Relaxed structures: In0.0625Ga0.9375As0.5625Sb0.4375/In0.75Al0.25As0.9375Sb0.0625 on InP(001)

Each layer is strained to the substrate's lattice, and an alloy is one quasirandom cell.

Bulk In0.75Al0.25As0.9375Sb0.0625, strained in its (001) plane (4 Al, 15 As, 12 In and 1 Sb atoms), relaxed in r2SCAN+rVV10:
32
Lattice="8.3226 0 0 0 8.3226 0 0 0 12.2641" pbc="T T T"
In 8.307 0.028 0.738
In 8.31 4.14 0.732
In 4.176 0.118 0.825
Al 4.178 4.046 0.817
As 2.161 4.126 2.213
As 6.164 4.139 2.235
As 2.056 0.017 2.356
As 6.266 0.01 2.378
In 2.08 2.127 3.883
In 6.241 2.13 3.885
In 2.097 6.182 3.865
In 6.227 6.184 3.866
As 8.32 2.195 5.437
As 4.162 2.178 5.458
As 4.173 6.138 5.482
As 8.311 6.132 5.458
In 4.184 0.012 6.922
In 8.297 0.028 6.897
Al 4.179 4.142 6.919
Al 8.303 4.136 6.906
As 2.071 4.135 8.228
As 6.25 4.044 8.323
As 2.075 0.024 8.428
As 6.244 0.121 8.521
In 2.018 6.185 9.848
In 6.297 6.195 9.85
In 2.104 2.141 9.946
Al 6.231 2.137 9.938
As 8.226 2.095 11.376
As 4.268 2.194 11.469
As -0.001 6.239 11.468
Sb 4.156 6.153 11.561

A superlattice of the two layers (5 Al, 38 As, 22 Ga, 21 In and 10 Sb atoms), relaxed in r2SCAN:
96
Lattice="8.3226 0 0 0 8.3226 0 0 0 36.0074" pbc="T T T"
Ga 4.239 4.137 0.809
Ga 8.223 4.179 0.838
In 8.321 8.291 0.842
Ga 4.166 0.023 0.861
As 2.179 0.012 2.315
As 6.145 0 2.313
Sb 2.086 4.158 2.3
As 6.215 4.152 2.295
Ga 6.22 2.058 3.706
Ga 2.189 6.349 3.734
Ga 6.145 6.253 3.661
Ga 2.096 1.985 3.781
As 4.173 2.044 5.131
As 8.307 2.015 5.116
As 4.182 6.286 5.15
Sb 8.313 6.282 5.165
Ga 4.164 4.158 6.413
Ga -0.001 4.029 6.518
Ga 4.176 0.016 6.596
Ga 8.309 0.108 6.694
As 2.112 0.047 8.04
As 6.21 0.048 8.031
Sb 2.124 4.131 8.023
Sb 6.2 4.129 8.027
Ga 6.225 6.359 9.429
Ga 6.126 1.976 9.547
Ga 2.096 6.341 9.452
Ga 2.203 2 9.566
As 4.18 2.013 11.048
Sb 8.31 2.085 10.997
Sb 8.304 6.239 10.987
Sb 4.177 6.294 11.042
Ga 4.243 4.047 12.438
Ga 4.168 0.102 12.61
Ga 8.209 4.16 12.558
In 0.006 0 12.792
Sb 2.11 4.135 13.969
As 6.182 4.125 13.978
As 6.084 0.034 14.145
As 2.248 0.045 14.154
Ga 6.083 6.206 15.386
Ga 6.191 2.114 15.501
Ga 2.258 6.295 15.461
Ga 2.125 2.047 15.576
As 8.305 2.056 16.835
Sb 8.314 6.268 16.771
As 4.175 2.178 16.975
As 4.188 6.146 16.962
Al 4.163 4.162 18.437
In 4.183 0 18.47
In 8.299 0.064 18.53
In 0.009 4.097 18.454
As 2.192 4.165 19.906
As 6.14 4.157 19.89
As 6.224 0.003 20.095
As 2.096 8.315 20.063
In 2.123 2.132 21.554
In 6.2 2.149 21.561
In 2.095 6.183 21.595
In 6.231 6.17 21.568
As -0.001 2.204 23.08
As 4.162 2.185 23.177
As 4.183 6.134 23.195
As 8.305 6.133 23.169
In 4.188 0.01 24.631
In 8.296 0.048 24.579
Al 4.181 4.144 24.634
Al 8.304 4.123 24.591
As 2.065 4.13 25.923
As 6.258 4.041 26.023
As 2.068 0.024 26.126
As 6.255 0.123 26.224
In 2.015 6.179 27.544
In 2.098 2.142 27.647
Al 6.238 2.138 27.64
In 6.3 6.192 27.556
As 8.227 2.106 29.089
As 4.267 2.199 29.159
As 0.003 6.221 29.176
Sb 4.151 6.142 29.266
In 8.318 0.023 30.689
In 8.304 4.138 30.736
In 4.163 0.123 30.774
Al 4.181 4.032 30.791
As 2.176 4.108 32.204
As 6.144 4.13 32.239
As 2.054 0.027 32.323
As 6.266 0.01 32.305
In 2.129 6.187 33.823
In 6.189 6.217 33.826
In 2.08 2.115 33.892
In 6.241 2.087 33.86
As 8.303 2.181 35.438
As 8.309 6.127 35.354
As 4.179 2.065 35.468
As 4.168 6.25 35.493
